Relaxed structures from a DFT study of an O vacancy near the interface of HfO2/SiO2 on Si(001)

They can include metastable forms and reference structures, such as a clean host or a free molecule. Learned potentials proposed many of the starting structures, and made any amorphous part.

A periodic cell (H4Hf33O130Si122), relaxed in r2SCAN:
289
Lattice="10.8885 0 0 0 10.8885 0 1.0762 -0.3654 37.9438" pbc="T T T"
O 2.847 2.74 0.132
O 8.305 8.113 0.192
Si 4.027 3.865 0.287
Si 9.453 9.265 0.276
Si 1.593 1.732 0.412
Si 2.008 7.054 0.367
Si 4.102 9.398 0.403
Si 7.191 6.968 0.493
Si 7.503 1.799 0.586
Si 9.173 3.582 0.595
Si 0.242 8.148 1.536
Si 2.829 0.06 1.605
Si 8.485 0.025 1.722
Si 5.668 2.795 1.654
Si 3.028 5.475 1.718
Si 5.627 8.204 1.73
Si 0.099 2.774 1.838
Si 8.307 5.39 1.791
Si 4.265 1.39 2.97
Si 9.78 6.803 2.99
Si 1.528 9.541 2.985
Si 7.026 9.581 3.039
Si 1.554 4.17 3.058
Si 4.34 6.819 3.121
Si 9.786 1.309 3.188
Si 6.922 4.117 3.153
Si 5.625 0.041 4.374
Si 8.347 2.721 4.429
Si 2.922 2.754 4.365
Si 0.211 5.503 4.431
Si 2.909 8.206 4.374
Si 8.4 8.179 4.359
Si 0.259 -0.037 4.481
Si 5.643 5.484 4.526
Si 1.602 1.389 5.777
Si 6.976 1.381 5.768
Si 4.244 4.1 5.787
Si 9.727 4.109 5.763
Si 1.563 6.865 5.768
Si 7.053 6.854 5.795
Si 9.731 9.518 5.779
Si 4.278 9.56 5.752
Si 2.946 0.037 7.147
Si 8.36 0.02 7.096
Si 0.208 2.748 7.117
Si 5.63 2.749 7.121
Si 2.907 5.496 7.118
Si 5.656 8.212 7.124
Si 11.09 8.181 7.147
Si 8.388 5.469 7.151
Si 4.309 1.399 8.507
Si 9.708 1.387 8.462
Si 1.556 4.141 8.469
Si 6.988 4.106 8.481
Si 4.287 6.834 8.48
Si 9.739 6.833 8.519
Si 1.563 9.551 8.485
Si 7.024 9.572 8.482
Si 5.691 0.045 9.849
Si 11.049 0.005 9.812
Si 8.334 2.735 9.835
Si 2.95 2.814 9.809
Si 5.643 5.473 9.848
Si 2.944 8.207 9.846
Si 11.095 5.471 9.862
Si 8.361 8.206 9.855
Si 1.556 1.415 11.043
Si 9.669 4.126 11.167
Si 1.576 6.847 11.204
Si 6.983 6.853 11.204
Si 4.356 9.559 11.186
Si 9.693 9.566 11.248
Si 7.013 1.384 11.269
Si 4.306 4.132 11.252
Si 2.976 0.133 12.366
Si 11.043 2.692 12.389
Si 5.665 2.758 12.636
Si 2.957 5.54 12.589
Si 8.342 5.515 12.556
Si 5.675 8.199 12.632
Si 11.097 8.205 12.558
Si 8.313 -0.013 12.678
Si 1.5 4.075 13.673
Si 1.674 9.648 13.684
Si 4.264 1.353 13.923
Si 9.769 1.369 13.883
Si 9.722 6.869 13.939
Si 7.007 4.165 13.981
Si 4.25 6.922 14.051
Si 6.989 9.515 14.155
Si 2.587 2.558 15.035
Si 0.542 0.218 15.087
Si 8.713 3.021 15.137
Si 10.929 5.223 15.055
Si 3.267 8.797 15.166
Si 5.073 10.433 15.225
Si 5.853 5.764 15.323
Si 8.219 7.888 15.484
O 1.546 1.413 15.587
O 9.83 4.124 15.647
O 7.041 6.795 15.751
H 0.825 5.838 16.148
O 2.992 3.451 16.335
O 8.112 2.265 16.448
O 11.118 10.212 16.431
H 5.334 -0.037 16.632
O 2.449 8.656 16.608
O 5.195 5.34 16.749
O 8.839 8.13 16.997
Si 1.217 9.357 17.417
Si 2.542 3.463 17.89
Si 7.876 2.697 17.986
O 6.441 3.451 18.045
O 9.955 5.943 18.015
O 1.042 4.091 18.06
O 11.21 8.232 18.141
Si 5.321 4.61 18.178
Si 9.758 7.536 18.211
O 2.546 1.94 18.385
O 9.221 3.489 18.453
O 1.832 10.315 18.545
O 3.802 4.202 18.622
Si 10.464 4.532 18.65
O 7.667 1.373 18.85
Si 1.97 0.807 19.355
O 5.923 5.553 19.351
O 9.101 7.823 19.692
O 11.394 1.343 19.865
O 6.76 10.031 19.887
Si 7.577 0.514 20.198
O 10.67 4.726 20.231
O 9.139 0.243 20.631
O 2.945 0.59 20.607
Si 6.357 5.174 20.876
Si 10.435 1.049 21.121
O 7.802 4.501 21.096
O 4.098 8.202 21.161
Hf 5.976 8.753 21.153
Si 9.232 8.007 21.303
O 6.902 1.264 21.454
O 5.253 4.139 21.5
O 3.225 5.776 21.591
O 6.348 6.658 21.572
O 10.327 8.986 21.843
Hf 9.671 4.466 21.851
O 10.052 2.4 22.015
O 7.843 8.536 22.045
O 2.77 3.197 22.116
O 9.335 6.574 22.114
Si 3.157 7.307 22.117
O 1.662 7.817 22.085
Si 3.823 4.409 22.174
O 11.342 0.313 22.285
Hf 2.896 1.058 22.511
O 5.601 9.952 22.671
O 11.254 4.807 23.176
Hf 0.836 9.217 23.194
Hf 6.699 0.786 23.36
Hf 7.538 6.854 23.39
O 2.768 10.042 23.356
O 4.567 1.421 23.52
O 3.657 7.369 23.733
O 1.625 1.831 23.81
O 3.793 4.613 23.846
O 6.341 5.256 23.782
O 8.595 0.927 23.877
O 8.792 4.896 23.942
Hf 10.486 1.396 24.036
Hf 1.822 3.805 24.189
O 6.013 7.799 24.407
Hf 4.505 9.46 24.386
O 6.533 2.395 24.595
Hf 10.429 6.013 24.705
O 11.561 7.77 24.675
O 8.857 7.496 24.801
O 10.93 10.503 24.84
Hf 4.936 6.073 24.963
Hf 7.352 4.066 25.145
O 6.225 10.501 25.136
O 10.964 3.004 25.287
Hf 4.579 2.204 25.509
O 1.348 5.417 25.506
O 3.811 0.186 25.657
O 2.74 2.955 25.888
O 5.43 4.146 26.053
O 3.598 8.609 26.103
Hf 2.034 7.237 26.184
O 6.899 6.038 26.255
O 3.675 6.047 26.541
O 9.771 5.883 26.598
O 8.583 9.759 26.646
Hf 8.353 7.551 26.769
Hf 10.5 10.371 26.852
O 9.957 1.4 27.04
O 7.852 3.54 27.03
O 1.529 0.681 27.102
Hf 0.972 2.604 27.136
O 1.24 9.03 27.056
Hf 6.692 10.5 27.077
O 5.372 1.455 27.193
Hf 3.001 10.219 27.234
O 6.606 8.504 27.483
Hf 6.517 4.887 27.964
O 9.934 7.836 28.042
O 10.405 3.81 28.232
O 1.783 6.753 28.179
O 2.275 3.623 28.35
Hf 8.906 2.392 28.429
O 7.388 0.895 28.52
Hf 3.315 5.347 28.497
O 8.015 6.099 28.619
O 4.877 10.042 28.594
O 4.879 3.799 28.653
Hf 9.948 5.742 28.764
O 5.145 6.343 28.848
O 10.479 10.279 28.952
Hf 5.685 2.051 29.117
Hf 11.537 8.44 29.128
O 2.406 9.636 29.22
Hf 5.727 8.181 29.271
O 0.903 1.785 29.471
O 7.318 3.43 29.451
O 3.887 1.377 29.842
Hf 2.377 2.84 30.244
O 10.946 6.831 30.205
O 7.334 8.301 30.325
O 9.261 1.847 30.372
O 2.841 5.027 30.386
Hf 3.571 10.345 30.533
Hf 10.822 0.424 30.664
O 9.554 4.573 30.769
O 4.599 8.662 30.916
O 11.495 9.285 31.038
O 5.878 2.466 31.274
Hf 7.934 3.189 31.465
O 2.022 0.785 31.579
O 1.081 3.586 31.695
Si 7.637 8.414 31.906
Si 10.598 4.4 31.978
O 3.524 3.308 32.08
O 7.084 4.913 32.085
O 2.417 7.168 32.192
O 9.057 7.781 32.245
Hf 11.036 7.752 32.227
O 7.437 9.961 32.318
O 9.861 0.145 32.416
Si 4.864 2.549 32.541
Hf 2.53 5.13 32.461
O 7.75 1.693 32.742
O 11.25 5.706 32.665
O 6.434 7.575 32.719
O 3.18 9.788 32.685
O 4.295 1.055 32.914
O 4.71 5.896 32.925
Hf 4.047 7.91 32.949
Si 8.367 0.233 33.002
Si 2.774 0.432 33.013
O 9.748 3.515 33.084
Si 6.365 5.919 33.084
O 5.438 3.293 33.873
O 11.164 8.677 33.967
O 1.923 0.766 34.304
O 2.446 5.184 34.427
O 7.155 5.852 34.51
O 8.178 0.001 34.614
Si 9.955 3.388 34.748
O 3.407 7.603 34.798
O 11.491 2.856 35.082
O 8.778 2.45 35.295
O 3.467 2.531 35.332
O 9.588 4.869 35.273
O 9.252 7.427 35.275
Si 1.942 1.936 35.446
Si 5.092 2.792 35.401
Si 2.443 6.435 35.446
Si 10.742 8.107 35.405
Si 8.455 6.033 35.483
Si 7.768 1.206 35.608
O 6.162 1.558 35.575
O 11.824 6.956 35.756
O 5.418 3.82 36.624
O 10.8 9.21 36.622
O 1.86 1.24 36.906
O 2.89 5.883 36.907
O 7.84 5.972 36.984
O 8.116 0.754 37.107
H 5.825 9.6 37.133
H 10.727 3.641 37.208
O 4.089 7.902 37.871

A periodic cell (H8Hf66O259Si244, charge +2), relaxed in HSE06:
577
Lattice="10.8885 10.8885 0 -10.8885 10.8885 0 1.0762 -0.3654 37.9438" pbc="T T T"
O -8.029 13.606 0.12
O 2.862 13.612 0.141
O -2.561 8.102 0.183
O -2.562 18.987 0.214
Si -1.421 9.256 0.258
Si -6.853 14.728 0.283
Si 4.035 14.738 0.296
Si -1.423 20.143 0.298
Si 1.606 1.713 0.394
Si 2.008 7.042 0.379
Si -6.769 9.389 0.425
Si 4.107 9.376 0.419
Si 1.605 12.614 0.423
Si 2.021 17.945 0.374
Si -3.676 6.962 0.483
Si -3.679 17.849 0.516
Si -1.706 3.567 0.614
Si -3.379 12.669 0.573
Si 7.511 12.683 0.597
Si -1.71 14.451 0.614
Si 0.247 8.142 1.543
Si -8.052 10.939 1.615
Si 2.836 10.934 1.614
Si 0.254 19.025 1.555
Si 3.032 5.449 1.714
Si -5.243 8.183 1.736
Si 5.635 8.186 1.746
Si -2.4 10.893 1.71
Si 8.481 10.897 1.729
Si -5.213 13.659 1.653
Si 5.673 13.667 1.666
Si 3.029 16.347 1.719
Si 0.113 2.75 1.833
Si -2.571 5.382 1.794
Si -2.569 16.261 1.807
Si 0.106 13.647 1.85
Si -1.098 6.79 2.989
Si -9.352 9.531 2.994
Si 1.532 9.531 2.989
Si -3.849 9.562 3.04
Si 7.031 9.563 3.05
Si -6.614 12.263 2.974
Si 4.272 12.261 2.974
Si -1.095 17.672 2.999
Si 1.563 4.146 3.057
Si -6.539 6.798 3.119
Si 4.344 6.792 3.122
Si 1.56 15.044 3.063
Si -1.094 1.29 3.184
Si -3.959 4.109 3.152
Si -1.1 12.174 3.183
Si -3.962 14.986 3.154
Si -2.534 2.707 4.422
Si 0.217 5.482 4.427
Si -7.969 8.188 4.377
Si -2.478 8.159 4.363
Si 2.913 8.186 4.372
Si -5.253 10.909 4.374
Si 5.629 10.912 4.378
Si -7.956 13.623 4.372
Si -2.536 13.588 4.427
Si 2.928 13.624 4.368
Si 0.217 16.37 4.439
Si -2.481 19.046 4.365
Si -5.241 5.464 4.528
Si -10.627 10.832 4.488
Si 0.262 10.832 4.484
Si -5.242 16.349 4.529
Si -6.598 9.54 5.75
Si 4.283 9.54 5.749
Si -1.156 4.09 5.758
Si 4.255 4.078 5.795
Si -3.828 6.832 5.793
Si 1.569 6.844 5.764
Si -1.146 9.495 5.782
Si -3.903 12.247 5.769
Si -9.279 12.256 5.778
Si 1.607 12.257 5.776
Si 6.984 12.253 5.762
Si -1.155 14.973 5.763
Si 4.253 14.966 5.787
Si -3.829 17.719 5.795
Si 1.574 17.731 5.768
Si -1.15 20.382 5.784
Si 0.212 2.727 7.113
Si 2.911 5.475 7.119
Si -5.223 8.188 7.123
Si 5.66 8.19 7.122
Si -7.932 10.902 7.147
Si -2.518 10.884 7.098
Si 2.952 10.904 7.148
Si 8.362 10.888 7.093
Si -5.245 13.615 7.128
Si 0.216 13.612 7.119
Si 5.636 13.614 7.123
Si 2.915 16.358 7.12
Si 0.211 19.044 7.149
Si -2.495 5.445 7.151
Si 0.211 8.159 7.152
Si -2.493 16.333 7.152
Si -1.175 1.361 8.454
Si -3.895 4.08 8.478
Si 1.556 4.119 8.464
Si -6.592 6.808 8.474
Si -1.142 6.808 8.517
Si 4.293 6.813 8.475
Si -9.314 9.524 8.482
Si -3.854 9.543 8.48
Si 1.572 9.532 8.49
Si 7.022 9.554 8.479
Si -1.169 12.25 8.462
Si -6.571 12.265 8.507
Si 4.314 12.264 8.509
Si -3.884 14.969 8.486
Si 1.566 15 8.47
Si -1.141 17.694 8.52
Si 2.949 2.79 9.804
Si -5.243 5.445 9.844
Si 5.648 5.45 9.84
Si -7.933 8.178 9.844
Si 2.953 8.184 9.849
Si 8.366 8.189 9.845
Si -5.185 10.906 9.844
Si 0.17 10.874 9.821
Si 11.057 10.867 9.801
Si -2.532 13.597 9.845
Si 8.338 13.591 9.83
Si 2.955 13.671 9.821
Si 0.208 5.443 9.864
Si -2.517 8.177 9.859
Si 5.689 10.909 9.859
Si 0.222 16.329 9.863
Si 1.561 1.383 11.034
Si 1.562 12.276 11.066
Si -1.216 4.087 11.16
Si 4.306 4.109 11.237
Si -3.899 6.817 11.193
Si 1.582 6.821 11.199
Si 6.986 6.837 11.183
Si -6.522 9.531 11.173
Si -1.183 9.54 11.249
Si 4.354 9.533 11.198
Si 9.703 9.542 11.235
Si -1.185 14.979 11.178
Si 1.589 17.704 11.204
Si -3.86 12.242 11.263
Si 7.022 12.244 11.273
Si 4.313 14.993 11.254
Si 0.155 2.651 12.38
Si -7.904 10.99 12.354
Si 2.961 10.977 12.397
Si 0.19 13.559 12.439
Si -2.558 5.461 12.547
Si -2.534 16.388 12.518
Si 0.219 19.07 12.545
Si 2.958 5.514 12.583
Si -5.197 8.175 12.612
Si 0.211 8.167 12.561
Si 5.687 8.176 12.631
Si -5.225 13.616 12.61
Si 5.676 13.626 12.642
Si 2.97 16.401 12.599
Si -2.558 10.85 12.681
Si 8.329 10.844 12.675
Si 1.506 4.034 13.649
Si -9.205 9.617 13.673
Si 1.657 9.596 13.735
Si 1.536 14.953 13.74
Si -1.172 6.809 13.908
Si -6.614 12.213 13.905
Si -1.112 12.224 13.91
Si 4.278 12.216 13.915
Si 9.78 12.218 13.887
Si -3.879 15.041 13.912
Si -1.158 17.726 13.911
Si -6.617 6.911 14.03
Si 4.252 6.904 14.041
Si 7.012 15.018 14.01
Si -3.889 9.481 14.133
Si 7.023 9.472 14.149
Si 2.591 2.522 15.016
Si 0.038 5.167 15.027
Si 0.561 0.182 15.086
Si -7.608 8.769 15.145
Si 0.55 11.077 15.139
Si 2.617 13.399 15.075
Si -2.203 13.907 15.096
Si 0.017 16.091 15.069
Si -2.166 2.967 15.163
Si 3.311 8.793 15.179
Si -5.801 10.404 15.201
Si 5.115 10.415 15.198
Si 5.871 5.733 15.271
Si -5.03 5.76 15.328
Si -2.661 7.84 15.443
Si 8.244 7.824 15.483
O 1.557 1.383 15.584
O 1.565 12.266 15.598
O -1.097 15.001 15.637
O -1.047 4.076 15.653
O 7.052 6.75 15.744
O -3.834 6.767 15.809
H 0.834 5.791 16.109
H 0.724 16.713 16.212
O 2.991 3.427 16.312
O -2.878 13.184 16.389
O 0.26 21.063 16.434
O 8.152 13.101 16.501
O 3.018 14.122 16.488
O 0.34 10.284 16.585
H -5.535 10.818 16.608
H 5.359 10.824 16.615
O 2.468 19.491 16.592
O 5.208 5.262 16.678
O 2.574 8.738 16.701
O 5.131 16.231 16.737
O -1.945 8.12 16.923
O -2.005 18.892 17.002
Si 1.247 20.197 17.402
Si 1.311 9.362 17.485
Si 2.568 3.438 17.864
Si -3.071 13.547 17.94
O -0.844 5.937 17.968
Si 7.868 13.602 18.006
Si 2.511 14.328 17.991
O 6.431 14.354 17.977
O 1.057 4.028 18.073
Si -1.051 7.521 18.132
O -4.469 14.333 18.123
O 1.017 14.935 18.111
Si -5.573 15.51 18.139
Si 5.301 15.492 18.15
O 0.351 19.08 18.148
O 0.399 8.241 18.183
O -0.915 16.786 18.286
Si -1.104 18.394 18.262
O -8.249 12.805 18.367
O -1.702 14.287 18.419
O -1.685 3.522 18.471
O -8.999 10.271 18.523
O 3.795 4.233 18.593
Si -0.399 4.517 18.628
O -3.338 12.159 18.701
O 2.394 12.853 18.735
O 3.803 15.047 18.667
O 1.944 10.249 18.762
Si -0.465 15.299 18.761
O 7.584 12.377 18.995
O -4.969 5.528 19.331
O 5.922 5.638 19.251
Si -8.859 11.665 19.299
Si 2.443 11.521 19.525
O -1.74 7.801 19.608
O -1.788 18.835 19.7
O 0.557 1.33 19.764
O -4.437 9.97 19.804
O 6.685 10.131 19.99
Si -3.563 11.319 20.031
O -0.218 4.754 20.209
Si 7.609 11.451 20.298
O -0.245 15.211 20.345
O -2.004 10.919 20.439
O 9.198 11.132 20.545
O -7.931 11.465 20.594
Si -4.535 16.189 20.781
Si -4.562 5.156 20.86
Si -0.39 1.053 21.02
O 2.998 11.469 20.964
O -3.1 4.539 21.131
O -3.111 15.533 21.107
Si -1.753 7.931 21.197
Hf -5.056 8.682 21.159
Hf 5.955 8.887 21.305
O -4.145 12.122 21.305
Si -1.696 18.999 21.305
O -6.913 8.174 21.383
O -5.676 15.176 21.376
O 6.342 6.787 21.464
O 5.199 15.042 21.476
O 3.118 5.854 21.604
O -4.615 6.622 21.563
O 7.115 12.11 21.675
O 3.13 16.657 21.713
Hf -1.198 4.464 21.826
O 4.088 8.314 21.783
O -0.776 9.107 21.805
O -0.807 2.402 21.901
O -3.121 8.474 21.892
Si -1.355 10.69 21.864
O -0.632 19.983 21.891
O 2.785 3.216 21.997
Hf -1.282 15.359 21.986
Si 3.788 4.456 22.063
O -1.51 6.597 22.069
O 1.49 7.864 22.088
O 7.799 8.657 22.081
O -1.591 17.556 22.08
O 0.515 0.38 22.211
O 1.516 18.688 22.202
Si 2.952 7.293 22.302
O 0.104 11.245 22.292
O 2.837 14.051 22.299
Si 3.833 15.317 22.265
Si 2.999 18.166 22.293
Hf -8.016 12.007 22.462
O -5.338 9.961 22.649
O 5.315 10.379 22.596
O -1.428 13.597 22.871
Hf 3.233 12.022 22.983
O -2.284 11.04 23.14
O 0.365 4.803 23.16
Hf -4.268 11.631 23.212
O 0.366 15.816 23.232
Hf 0.783 20.232 23.201
Hf 7.562 6.807 23.331
Hf 0.785 9.301 23.293
O -8.153 10.099 23.332
Hf -3.341 6.735 23.354
O 2.61 10.023 23.371
O -6.285 12.418 23.455
Hf 6.566 11.804 23.566
O 4.949 12.952 23.642
O 1.568 1.95 23.729
O 3.802 4.62 23.736
O -4.504 16.081 23.708
O -4.445 5.105 23.774
O 1.55 12.71 23.773
O -2.052 4.917 23.942
O 3.785 15.618 23.897
O 3.444 18.302 23.947
Hf -0.429 1.658 23.963
O 3.313 7.256 23.968
O 8.402 12.961 24.006
O -2.107 16.008 24.001
O 5.829 7.707 24.069
Hf -0.397 12.419 24.056
Hf 1.859 3.894 24.201
O -4.927 7.714 24.203
Hf 4.465 9.259 24.168
Hf 1.808 14.784 24.245
Hf -6.428 9.452 24.378
O -4.019 13.071 24.609
Hf -0.469 6.03 24.745
O 0.623 7.817 24.669
O 10.707 10.727 24.713
Hf -0.454 17.066 24.733
O -2.085 7.474 24.777
O -0.116 10.518 24.822
O -2.139 18.493 24.789
O 0.624 18.845 24.75
Hf 4.938 5.966 24.898
O 6.248 10.183 24.875
Hf 7.485 14.573 24.973
Hf 5.052 16.901 24.982
O -4.718 10.493 25.12
O 3.733 11.341 25.108
Hf -3.491 14.892 25.06
O 0.132 3.106 25.306
O 0.125 13.99 25.328
O 1.398 5.495 25.472
O -7.161 11.094 25.525
Hf -6.304 13.052 25.469
O 1.366 16.45 25.505
O 6.585 12.582 25.597
O 2.802 2.975 25.834
O -5.414 14.956 25.838
O 5.605 14.969 25.849
O 2.724 13.915 25.916
O 3.676 8.8 26.008
Hf 4.609 13.169 26.034
Hf 2.144 7.329 26.064
Hf 2.17 18.254 26.053
O 6.796 6.184 26.209
O -7.124 8.692 26.206
O -4.101 6.163 26.288
O 3.772 6.096 26.508
O 8.675 9.814 26.517
O 3.744 16.92 26.514
O -1.068 5.963 26.615
O -2.353 9.795 26.643
O -1.144 16.903 26.594
Hf 6.853 10.664 26.747
Hf -2.553 7.555 26.78
Hf 8.327 7.666 26.777
Hf -0.433 10.391 26.848
Hf 10.597 10.488 26.803
O -2.871 3.692 26.879
O 1.265 9.11 26.918
Hf 3.008 10.464 26.94
O 1.455 11.659 26.912
O 1.562 0.766 27.037
O -0.881 1.49 27.04
O -0.991 12.34 26.99
O -3.044 14.576 26.99
O 1.342 20.033 26.99
Hf -4.24 10.508 27.082
Hf 1.012 2.694 27.189
Hf -7.814 10.337 27.243
O -5.678 12.276 27.209
Hf 0.948 13.577 27.188
O 4.798 11.54 27.404
O -4.282 8.529 27.514
O 6.568 8.816 27.563
Hf 6.53 15.671 27.819
Hf -4.344 15.962 27.925
O -0.908 7.924 28.024
O -0.935 18.818 28.027
O 1.924 6.888 28.087
O 5.035 14.109 28.057
O 1.909 17.821 28.118
O -0.457 3.906 28.224
O 7.364 11.946 28.225
O -0.505 14.798 28.201
O 2.334 3.748 28.327
O 2.29 14.623 28.336
O -3.549 11.908 28.431
Hf -2.005 13.365 28.398
Hf 8.914 13.379 28.385
O 4.938 3.931 28.527
Hf 3.4 5.501 28.527
O -2.877 6.098 28.539
Hf 3.238 16.37 28.46
O -5.98 10.02 28.632
O -2.873 17.149 28.577
Hf -0.934 5.833 28.767
O 5.211 6.517 28.823
Hf -0.953 16.731 28.76
O 5.173 17.034 28.842
O 2.798 9.695 28.886
O -0.276 10.328 28.913
O 10.527 10.363 28.872
Hf 0.833 8.504 29.001
Hf -5.197 13.075 29.072
Hf 0.682 19.419 29.085
O -8.485 9.793 29.221
Hf -5.163 8.062 29.254
Hf 5.68 12.595 29.266
O 0.947 1.882 29.401
Hf 5.811 8.395 29.431
O 0.919 12.753 29.373
O 7.286 14.312 29.397
O -3.544 14.427 29.423
O 5.451 10.486 29.766
O -6.962 12.35 29.796
O 3.745 12.357 29.892
O 0.177 6.93 30.117
O 0.139 17.767 30.135
Hf 2.409 2.932 30.221
Hf 2.375 13.809 30.243
O -3.576 8.277 30.288
O -1.589 12.804 30.299
O 9.269 12.766 30.281
O 2.915 5.083 30.388
O 7.4 8.203 30.438
O 2.953 15.935 30.366
Hf -7.206 10.39 30.488
Hf 3.581 10.347 30.564
Hf 0.001 11.377 30.618
Hf 10.866 11.386 30.613
O -1.333 4.637 30.746
O -6.307 8.606 30.849
O -1.334 15.551 30.765
O 4.417 8.484 30.91
O 0.939 9.356 30.902
O 0.553 20.229 30.985
O -5.001 13.448 31.224
O 5.837 13.406 31.243
Hf 7.928 14.133 31.405
Hf -2.938 14.153 31.443
O -8.843 11.722 31.518
O 1.089 3.672 31.645
O 1.958 11.744 31.618
O 1.074 14.569 31.657
Si -3.2 8.439 31.852
Si -0.287 4.471 31.958
Si 7.713 8.393 32.008
Si -0.29 15.372 31.975
O 3.525 3.347 32.069
O -3.8 4.937 32.065
Hf 0.266 7.849 32.145
O -1.729 7.897 32.093
O 3.5 14.248 32.099
O -3.795 15.844 32.11
O -3.457 9.983 32.249
O 2.435 18.108 32.191
Hf 0.207 18.711 32.238
O 2.406 7.196 32.262
O 7.559 9.954 32.337
O -1.031 10.981 32.284
O -1.764 18.625 32.308
O 9.922 11.143 32.366
Hf 2.532 5.176 32.476
Si -6.011 13.484 32.504
Si 4.838 13.477 32.536
Hf 2.539 16.072 32.458
O 0.359 5.794 32.605
O -7.663 9.832 32.607
O -3.09 12.598 32.639
O 7.767 12.605 32.633
O 0.388 16.665 32.648
O -4.367 7.598 32.702
O 3.2 9.835 32.712
O 6.471 7.614 32.808
O -6.562 11.97 32.809
Hf -6.812 7.949 32.944
Si -2.506 11.132 32.922
Si -8.089 11.362 32.945
O 4.269 11.988 32.887
O 4.753 16.852 32.915
O 4.731 5.938 32.957
Hf 4.058 7.945 32.984
Si 8.431 11.181 32.968
Si 2.754 11.362 33.019
O -1.103 3.568 33.064
Si 6.378 5.948 33.129
Si -4.484 5.956 33.077
O -1.115 14.467 33.074
O 0.279 8.703 33.923
O -5.434 14.183 33.85
O 5.435 14.199 33.863
O 0.275 19.617 33.976
O 1.964 0.79 34.246
O 1.923 11.671 34.324
O 2.44 5.202 34.427
O 2.486 16.126 34.407
O -3.694 5.86 34.492
O -2.669 10.924 34.535
O -3.71 16.741 34.54
O 8.246 10.974 34.576
Si -0.894 3.424 34.733
Si -0.903 14.306 34.745
O 3.416 7.612 34.825
O 3.434 18.537 34.781
O 0.63 2.856 35.063
O 0.628 13.773 35.08
O -1.628 7.455 35.232
O -2.082 13.349 35.24
O 3.499 2.518 35.301
O -1.252 4.903 35.26
O 3.484 13.424 35.331
O 8.794 13.396 35.259
O -1.276 15.773 35.289
O -1.615 18.327 35.288
Si 1.972 1.933 35.421
Si -0.14 8.133 35.367
Si -5.768 13.669 35.383
Si 5.108 13.689 35.398
Si 2.474 17.368 35.438
Si -0.135 19.021 35.413
Si -2.398 6.053 35.471
Si 2.44 6.452 35.453
O -4.687 12.443 35.52
O 6.196 12.471 35.541
Si 1.958 12.841 35.462
Si -2.409 16.933 35.509
Si -3.08 12.103 35.564
Si 7.806 12.146 35.593
O 0.934 6.98 35.716
O 0.965 17.879 35.717
O -0.083 9.211 36.603
O -5.449 14.675 36.619
O 5.428 14.696 36.634
O -0.074 20.096 36.646
O 1.893 1.225 36.871
O 2.858 5.891 36.913
O 1.872 12.144 36.914
O 2.903 16.808 36.894
O -3.017 5.983 36.965
O -3.024 16.865 37.002
H 5.827 9.579 37.149
O -2.733 11.66 37.063
O 8.15 11.69 37.086
H -0.175 3.613 37.214
H -5.045 9.593 37.156
H -0.166 14.51 37.222
O -6.785 7.901 37.891
O 4.098 7.88 37.889
